Relaxed point defects in GeCuPS (Pca21)

Each is one defect in a periodic cell, named by the atoms that it adds and removes. Nearby atoms may have rearranged, and its site needn't be the most stable one. Unless it was free, the lattice is the bulk crystal's, which may come from another functional.

Ge in place of one Cu atom (Cu15Ge17P16S16, charge +1), relaxed in r2SCAN+rVV10:
64
Lattice="-6.4495 -7.4567 6.1622 6.4495 -7.4567 6.1622 -6.4495 7.4567 6.1622" pbc="T T T"
S 0.483 -2.812 2.374
Ge -0.494 -0.921 2.998
S -3.413 -2.723 5.33
P -3.721 1.093 5.343
P -3.772 -6.382 5.351
P 2.653 -6.423 5.363
S -0.498 -4.636 5.441
P -0.445 -0.984 5.353
Ge -5.982 -6.645 6.062
Ge 0.456 -6.53 6.093
Ge -5.742 -3.137 6.137
Ge -2.62 -0.803 6.104
Ge -5.913 0.95 6.113
Cu 0.57 -2.745 6.247
Cu -2.614 2.803 6.215
Cu -2.633 -4.715 6.265
Cu 3.615 -4.675 6.332
Cu -5.851 4.627 6.281
P -2.718 -8.478 8.445
P 3.749 -8.447 8.41
P -5.928 -6.408 8.413
P 0.511 -6.419 8.444
P -2.698 -0.996 8.444
S -2.731 -4.6 8.514
S 0.492 -2.844 8.507
P -5.928 1.066 8.459
S -2.78 2.87 8.473
S 0.5 -10.309 8.55
S 3.719 -4.593 8.557
S -5.973 -2.757 8.58
Ge -0.486 -8.41 9.139
Ge 2.732 -6.487 9.149
Ge -3.703 -6.489 9.151
Ge -0.475 -0.963 9.16
Ge -6.987 -0.868 9.2
Ge -3.708 0.985 9.174
Cu -3.82 -10.178 9.332
Cu 2.66 -10.184 9.26
Cu -7.013 -4.696 9.318
Cu -0.582 -4.709 9.335
Cu -3.794 -2.719 9.328
Cu -7.037 2.764 9.343
S -0.839 -12.49 11.435
P -0.514 -8.474 11.518
P -3.663 -6.401 11.507
P -0.51 -1.165 11.51
P -7.002 -1.045 11.545
S -3.735 -10.257 11.591
S -0.48 -4.664 11.596
S -6.915 -4.623 11.583
S -10.184 -2.794 11.6
S -3.742 -2.798 11.596
Ge -5.879 -6.484 12.218
Ge -2.721 -0.927 12.221
Ge -2.741 -8.402 12.271
Ge -9.206 -0.917 12.253
Cu -2.629 -4.657 12.397
Cu -5.877 -2.742 12.43
P -2.735 -8.468 14.622
P -5.925 -6.436 14.568
S -2.717 -4.611 14.661
Ge -3.726 -6.47 15.315
Cu -7.085 -4.737 15.375
Cu -3.827 -10.178 15.504

S in place of one P atom (Cu40Ge40P39S41, charge +1), relaxed in r2SCAN+rVV10:
160
Lattice="0 14.9134 0 6.4495 7.4567 -12.3244 -12.899 7.4567 -6.1622" pbc="T T T"
S -5.881 15.881 -16.264
P -2.715 13.883 -16.222
P -2.713 21.356 -16.215
P -5.939 23.415 -16.211
S -2.736 17.78 -16.139
S -5.935 19.546 -16.138
S -2.72 25.219 -16.128
S -5.939 27.014 -16.129
Ge -7.01 13.905 -15.458
Ge -0.483 13.962 -15.491
Ge -3.618 15.888 -15.456
Ge -6.94 21.425 -15.496
Ge -0.49 21.425 -15.493
Ge -3.714 23.338 -15.493
Cu -7 17.657 -15.359
Cu -3.79 12.181 -15.308
Cu -0.579 17.659 -15.322
Cu -3.803 19.655 -15.308
Cu -7.025 25.127 -15.313
Cu -0.568 25.119 -15.317
P -6.96 13.861 -13.108
P -0.508 13.873 -13.131
P -3.731 15.944 -13.109
P 2.712 15.943 -13.133
S -6.951 17.719 -13.086
P -6.964 21.325 -13.138
P -0.517 21.333 -13.133
P -3.739 23.399 -13.132
P 2.703 23.4 -13.143
S -0.512 10.281 -13.048
S -3.725 12.072 -13.041
S 2.713 12.075 -13.047
S -0.514 17.733 -13.05
S -3.733 19.533 -13.041
S 2.707 19.522 -13.047
S -6.957 25.193 -13.041
Ge -2.727 13.949 -12.405
Ge -9.195 13.96 -12.405
Ge 3.71 13.958 -12.416
Ge -5.962 15.857 -12.408
Ge 0.489 15.859 -12.407
Ge -9.187 21.411 -12.419
Ge -2.738 21.416 -12.411
Ge 3.691 21.412 -12.434
Ge -5.962 23.309 -12.414
Ge 0.482 23.317 -12.41
Cu -9.107 17.654 -12.251
Cu -5.892 19.599 -12.258
Cu -2.657 10.192 -12.237
Cu 3.78 10.2 -12.248
Cu -5.866 12.147 -12.233
Cu 0.557 12.152 -12.245
Cu -2.659 17.661 -12.233
Cu 3.797 17.653 -12.239
Cu 0.548 19.608 -12.25
Cu -9.114 25.11 -12.243
P 3.738 13.891 -10.056
P -9.159 21.344 -10.056
P -2.713 21.344 -10.051
P 3.701 21.353 -10.068
P -5.936 23.399 -10.055
P 0.498 8.504 -10.048
S -9.173 10.307 -9.969
S -2.725 10.301 -9.965
S 3.754 10.281 -9.974
S -5.946 12.082 -9.96
S 0.517 12.079 -9.965
P -9.162 13.894 -10.045
P -2.703 13.887 -10.044
P -5.931 15.948 -10.049
P 0.512 15.956 -10.045
S -9.172 17.76 -9.975
S -2.719 17.76 -9.963
S 3.729 17.759 -9.966
S -5.944 19.532 -9.976
S 0.51 19.547 -9.968
Ge -3.713 8.416 -9.333
Ge 2.719 8.428 -9.327
Ge -6.936 13.967 -9.328
Ge -0.475 13.96 -9.328
Ge -10.164 15.881 -9.335
Ge -3.704 15.874 -9.328
Ge 2.737 15.876 -9.33
Ge -6.933 21.413 -9.337
Ge -0.49 21.425 -9.33
Ge -10.155 23.333 -9.348
Cu -7.027 10.195 -9.171
Cu -0.585 10.217 -9.151
Cu -10.248 12.185 -9.159
Cu -3.793 12.181 -9.156
Cu 2.68 12.17 -9.168
Cu -7.026 17.657 -9.17
Cu -0.576 17.672 -9.155
Cu -10.246 19.64 -9.158
Cu -3.794 19.637 -9.156
Cu 2.655 19.638 -9.149
P -0.511 6.42 -6.968
P -10.172 8.496 -6.977
P -3.739 8.479 -6.972
P 2.707 8.486 -6.968
P -6.956 13.874 -6.967
P -0.507 13.873 -6.966
P -3.733 15.942 -6.968
P 2.708 15.941 -6.969
P -10.186 15.952 -6.974
P -6.96 21.323 -6.973
S 2.72 4.619 -6.879
S -6.954 10.278 -6.894
S -0.517 10.289 -6.878
S -10.17 12.087 -6.887
S -3.734 12.077 -6.885
S 2.722 12.072 -6.892
S -6.956 17.737 -6.895
S -0.507 17.748 -6.88
S -10.185 19.532 -6.883
S -3.731 19.531 -6.884
Ge -12.42 8.418 -6.371
Ge -2.736 6.498 -6.251
Ge -5.962 8.397 -6.254
Ge -9.18 13.972 -6.252
Ge -2.734 13.956 -6.252
Ge -5.958 15.862 -6.252
Ge -9.187 21.412 -6.264
Ge 0.48 8.409 -6.247
Ge -12.408 15.868 -6.248
Ge 0.482 15.866 -6.248
Cu 0.573 4.708 -6.076
Cu -9.095 10.211 -6.086
Cu -2.671 10.197 -6.083
Cu -5.884 12.15 -6.083
Cu -12.309 12.202 -6.083
Cu 0.576 12.156 -6.08
Cu -9.096 17.658 -6.079
Cu -2.656 17.658 -6.077
Cu -12.34 19.608 -6.086
Cu -5.883 19.606 -6.084
P -2.716 6.43 -3.889
P -5.941 8.49 -3.893
P 0.509 8.493 -3.888
P -2.718 13.881 -3.889
P 0.511 15.948 -3.883
P -5.937 15.951 -3.892
S -5.949 4.622 -3.807
S 0.504 4.626 -3.797
S -2.727 10.3 -3.805
S -5.959 12.077 -3.806
S 0.507 12.073 -3.803
S -2.711 17.757 -3.796
Ge -0.491 6.509 -3.171
Ge -3.714 8.417 -3.172
Ge -0.487 13.953 -3.182
Ge -3.711 15.874 -3.18
Cu -0.557 2.754 -2.973
Cu -3.805 4.721 -2.995
Cu -0.577 10.201 -2.998
Cu -3.812 12.175 -2.996
P -0.516 6.434 -0.812
P -0.526 13.861 -0.808
S -0.512 2.861 -0.691
S -0.511 10.288 -0.725

P in place of one Ge atom (Cu40Ge39P41S40, charge +1), relaxed in r2SCAN+rVV10:
160
Lattice="0 14.9134 0 6.4495 7.4567 -12.3244 -12.899 7.4567 -6.1622" pbc="T T T"
P -5.93 15.952 -16.308
P -2.716 13.878 -16.213
P -2.71 21.347 -16.22
P -5.934 23.414 -16.218
S -2.711 17.771 -16.139
S -5.94 19.554 -16.138
S -2.717 25.217 -16.134
S -5.952 26.992 -16.136
Ge -6.947 13.961 -15.526
Ge -0.485 13.966 -15.497
Ge -3.691 15.883 -15.532
Ge -6.945 21.433 -15.501
Ge -0.485 21.427 -15.499
Ge -3.709 23.333 -15.501
Cu -6.999 17.651 -15.383
Cu -3.81 12.174 -15.32
Cu -0.559 17.68 -15.324
Cu -3.793 19.642 -15.316
Cu -7.031 25.113 -15.318
Cu -0.564 25.129 -15.326
P -6.952 13.873 -13.16
P -3.727 15.94 -13.162
S -0.503 10.285 -13.054
S -3.729 12.069 -13.051
S 2.753 12.058 -13.053
P -0.498 13.868 -13.136
P 2.717 15.943 -13.143
S -6.948 17.723 -13.103
S -0.489 17.751 -13.051
S -3.735 19.534 -13.05
S 2.766 19.547 -13.054
P -6.97 21.331 -13.143
P -0.499 21.328 -13.137
P -3.731 23.395 -13.14
P 2.708 23.4 -13.148
S -6.961 25.185 -13.049
Ge -9.177 13.965 -12.428
Ge -2.73 13.952 -12.431
Ge 3.715 13.96 -12.416
Ge -5.949 15.853 -12.436
Ge 0.493 15.861 -12.419
Ge -9.195 21.421 -12.42
Ge -2.728 21.411 -12.421
Ge 3.721 21.442 -12.398
Ge -5.957 23.308 -12.419
Ge 0.485 23.319 -12.411
Cu -5.884 12.152 -12.259
Cu -9.099 17.655 -12.259
Cu -2.654 17.654 -12.259
Cu -5.9 19.604 -12.265
Cu -2.655 10.194 -12.245
Cu 3.809 10.186 -12.24
Cu 0.591 12.146 -12.249
Cu 3.803 17.65 -12.243
Cu 0.605 19.622 -12.238
Cu -9.115 25.108 -12.245
P -9.156 13.895 -10.068
P -2.71 13.886 -10.066
P 3.733 13.89 -10.056
P -5.93 15.942 -10.076
P 0.507 15.946 -10.058
P -2.709 21.346 -10.059
P -9.165 21.352 -10.054
P -5.936 23.401 -10.06
P 0.505 8.499 -10.05
S -9.174 10.298 -9.965
S -2.722 10.299 -9.973
S 3.727 10.299 -9.97
S -5.946 12.077 -9.981
S 0.512 12.076 -9.97
S -9.172 17.761 -9.986
S -2.724 17.755 -9.986
S 3.727 17.756 -9.972
S -5.945 19.538 -9.984
S 0.512 19.538 -9.964
P 3.723 21.345 -10.049
Ge -10.183 23.337 -9.352
Ge -3.713 8.416 -9.342
Ge 2.728 8.421 -9.335
Ge -6.933 13.961 -9.345
Ge -0.486 13.956 -9.343
Ge -10.159 15.878 -9.346
Ge -3.708 15.872 -9.347
Ge 2.731 15.876 -9.343
Ge -6.937 21.418 -9.342
Ge -0.486 21.419 -9.335
Cu -7.024 10.197 -9.171
Cu -0.584 10.208 -9.154
Cu -10.24 12.187 -9.183
Cu -3.791 12.18 -9.17
Cu 2.662 12.181 -9.154
Cu -7.02 17.65 -9.197
Cu -0.582 17.658 -9.175
Cu -10.243 19.64 -9.17
Cu -3.788 19.635 -9.17
Cu 2.658 19.632 -9.148
P -0.517 6.42 -6.973
P -3.749 8.487 -6.98
P 2.707 8.489 -6.976
P -6.963 13.871 -6.981
P -0.518 13.873 -6.98
P -10.183 15.947 -6.982
P -3.742 15.939 -6.982
P 2.7 15.945 -6.982
P -6.981 21.335 -6.978
S 2.722 4.621 -6.879
P -10.274 8.485 -6.949
S -6.997 10.271 -6.892
S -0.517 10.29 -6.878
S -10.187 12.087 -6.907
S -3.741 12.075 -6.897
S 2.721 12.076 -6.884
S -6.958 17.736 -6.916
S -0.524 17.752 -6.897
S -10.182 19.525 -6.894
S -3.742 19.537 -6.896
Ge -2.744 6.504 -6.259
P -12.4 8.402 -6.26
Ge -5.973 8.402 -6.256
Ge 0.479 8.408 -6.252
Ge -9.185 13.964 -6.258
Ge -2.742 13.955 -6.261
Ge -12.403 15.868 -6.254
Ge -5.965 15.861 -6.262
Ge 0.47 15.87 -6.279
Ge -9.203 21.401 -6.243
Cu 0.57 4.702 -6.083
Cu -9.154 10.193 -6.095
Cu -2.677 10.2 -6.086
Cu -12.333 12.149 -6.083
Cu -5.892 12.146 -6.093
Cu 0.573 12.165 -6.08
Cu -9.094 17.652 -6.082
Cu -2.675 17.658 -6.086
Cu -5.893 19.615 -6.097
Cu -12.336 19.665 -6.089
P -2.717 6.431 -3.897
P -5.942 8.498 -3.895
P 0.512 8.496 -3.891
P -2.706 13.887 -3.892
P -5.938 15.958 -3.899
P 0.506 15.962 -3.918
S -5.943 4.631 -3.817
S 0.501 4.624 -3.798
S -2.72 10.302 -3.807
S -5.939 12.091 -3.815
S 0.503 12.092 -3.797
S -2.708 17.757 -3.799
Ge -0.493 6.512 -3.175
Ge -3.714 8.419 -3.182
Ge -0.475 13.986 -3.186
Ge -3.712 15.873 -3.186
Cu -0.562 2.756 -2.983
Cu -3.804 4.722 -3.002
Cu -0.565 10.21 -2.997
Cu -3.799 12.183 -3.003
P -0.513 6.416 -0.813
P -0.46 13.964 -0.785
S -0.437 2.704 -0.691
S -0.498 10.302 -0.725

Ge in place of one P atom (Cu40Ge41P39S40, charge -1), relaxed in r2SCAN+rVV10:
160
Lattice="0 14.9134 0 6.4495 7.4567 -12.3244 -12.899 7.4567 -6.1622" pbc="T T T"
P -2.702 13.903 -16.201
Ge -6.021 16.104 -16.165
P -2.714 21.346 -16.212
P -5.934 23.423 -16.217
S -2.654 17.758 -16.123
S -5.948 19.559 -16.124
S -2.717 25.224 -16.125
S -5.966 26.958 -16.127
Ge -6.914 13.972 -15.51
Ge -0.483 13.959 -15.505
Ge -3.723 15.893 -15.514
Ge -6.929 21.443 -15.5
Ge -0.486 21.424 -15.495
Ge -3.708 23.34 -15.501
Cu -3.818 12.196 -15.329
Cu -0.528 17.673 -15.302
Cu -3.778 19.612 -15.341
Cu -7.037 25.106 -15.305
Cu -0.567 25.129 -15.319
Cu -7.174 17.862 -15.226
S -3.727 12.08 -13.051
P -6.974 13.864 -13.139
P -0.517 13.878 -13.141
P -3.726 15.942 -13.143
P 2.715 15.943 -13.136
S -3.723 19.53 -13.056
P -6.955 21.341 -13.138
P -0.509 21.333 -13.135
P -3.739 23.401 -13.137
P 2.722 23.394 -13.131
S -0.509 10.278 -13.048
S 2.709 12.083 -13.041
S -0.501 17.742 -13.035
S -6.965 17.771 -12.981
S 2.725 19.538 -13.039
S -6.955 25.206 -13.036
Ge -9.18 13.955 -12.407
Ge -2.739 13.967 -12.417
Ge 3.716 13.959 -12.414
Ge -5.963 15.856 -12.437
Ge 0.489 15.855 -12.415
Ge -9.177 21.414 -12.417
Ge -2.736 21.415 -12.422
Ge 3.736 21.415 -12.399
Ge -5.963 23.323 -12.41
Ge 0.496 23.314 -12.414
Cu 3.806 10.204 -12.257
Cu 0.548 12.158 -12.25
Cu -2.66 10.199 -12.243
Cu -5.868 12.171 -12.233
Cu -9.124 17.654 -12.237
Cu -2.656 17.652 -12.239
Cu 3.798 17.654 -12.241
Cu -5.857 19.647 -12.226
Cu 0.574 19.622 -12.239
Cu -9.115 25.113 -12.247
P 0.514 8.483 -10.052
P -2.723 13.889 -10.055
P 3.739 13.891 -10.052
P -5.944 15.942 -10.068
P 0.506 15.942 -10.053
P -9.159 21.34 -10.057
P -2.719 21.347 -10.058
S -9.176 10.303 -9.975
S -2.731 10.296 -9.969
S 3.656 10.32 -9.985
S -5.948 12.074 -9.956
S 0.478 12.079 -9.972
P -9.165 13.884 -10.045
S -9.186 17.755 -9.96
S -2.734 17.754 -9.964
S 3.72 17.751 -9.965
S -5.948 19.538 -9.951
S 0.472 19.524 -9.967
P 3.734 21.317 -10.038
P -5.941 23.401 -10.049
Ge -3.719 8.414 -9.332
Ge 2.742 8.399 -9.34
Ge -6.938 13.961 -9.334
Ge -0.503 13.964 -9.336
Ge -10.165 15.868 -9.328
Ge -3.728 15.871 -9.339
Ge 2.73 15.868 -9.338
Ge -6.94 21.419 -9.322
Ge -0.496 21.418 -9.337
Ge -10.152 23.326 -9.338
Cu -7.035 10.194 -9.163
Cu -0.587 10.187 -9.164
Cu -3.795 12.178 -9.158
Cu 2.621 12.202 -9.158
Cu -7.034 17.646 -9.169
Cu -0.594 17.64 -9.158
Cu -3.794 19.639 -9.157
Cu 2.62 19.616 -9.164
Cu -10.249 12.176 -9.145
Cu -10.249 19.641 -9.149
P -0.514 6.414 -6.974
P -10.198 8.49 -6.991
P -3.74 8.482 -6.971
P 2.716 8.48 -6.976
P -6.967 13.875 -6.97
P -0.514 13.872 -6.976
P -10.185 15.945 -6.967
P -3.747 15.937 -6.977
P 2.716 15.939 -6.977
P -6.971 21.335 -6.96
S 2.718 4.62 -6.891
S -6.951 10.282 -6.889
S -0.509 10.275 -6.889
S -10.183 12.068 -6.873
S -3.733 12.077 -6.886
S 2.717 12.08 -6.889
S -6.957 17.74 -6.892
S -0.513 17.731 -6.886
S -10.18 19.543 -6.877
S -3.731 19.536 -6.886
Ge 0.494 8.398 -6.253
Ge -2.737 13.959 -6.254
Ge -12.412 15.867 -6.253
Ge 0.493 15.853 -6.253
Ge -2.735 6.501 -6.249
Ge -12.416 8.417 -6.239
Ge -5.962 8.403 -6.243
Ge -9.192 13.955 -6.248
Ge -5.968 15.86 -6.245
Ge -9.197 21.433 -6.236
Cu 0.57 4.698 -6.093
Cu -9.095 10.186 -6.074
Cu -2.665 10.198 -6.086
Cu -12.349 12.141 -6.086
Cu -5.886 12.159 -6.081
Cu 0.568 12.155 -6.091
Cu -9.104 17.662 -6.078
Cu -2.673 17.653 -6.089
Cu -12.343 19.619 -6.081
Cu -5.884 19.615 -6.082
P -2.704 6.427 -3.888
P -5.925 8.493 -3.883
P 0.515 8.493 -3.892
P -2.711 13.886 -3.898
P 0.521 15.941 -3.9
P -5.938 15.956 -3.884
S -5.926 4.625 -3.804
S 0.512 4.634 -3.82
S -2.712 10.3 -3.807
S -5.925 12.096 -3.804
S 0.51 12.088 -3.819
S -2.734 17.752 -3.817
Ge -0.481 6.508 -3.17
Ge -3.701 8.415 -3.174
Ge -0.492 13.963 -3.176
Ge -3.712 15.867 -3.169
Cu -0.575 2.753 -3.059
Cu -3.789 4.724 -2.986
Cu -0.555 10.215 -3.005
Cu -3.784 12.18 -2.983
S -0.514 2.834 -0.789
P -0.507 6.418 -0.808
P -0.499 13.889 -0.83
S -0.507 10.286 -0.735
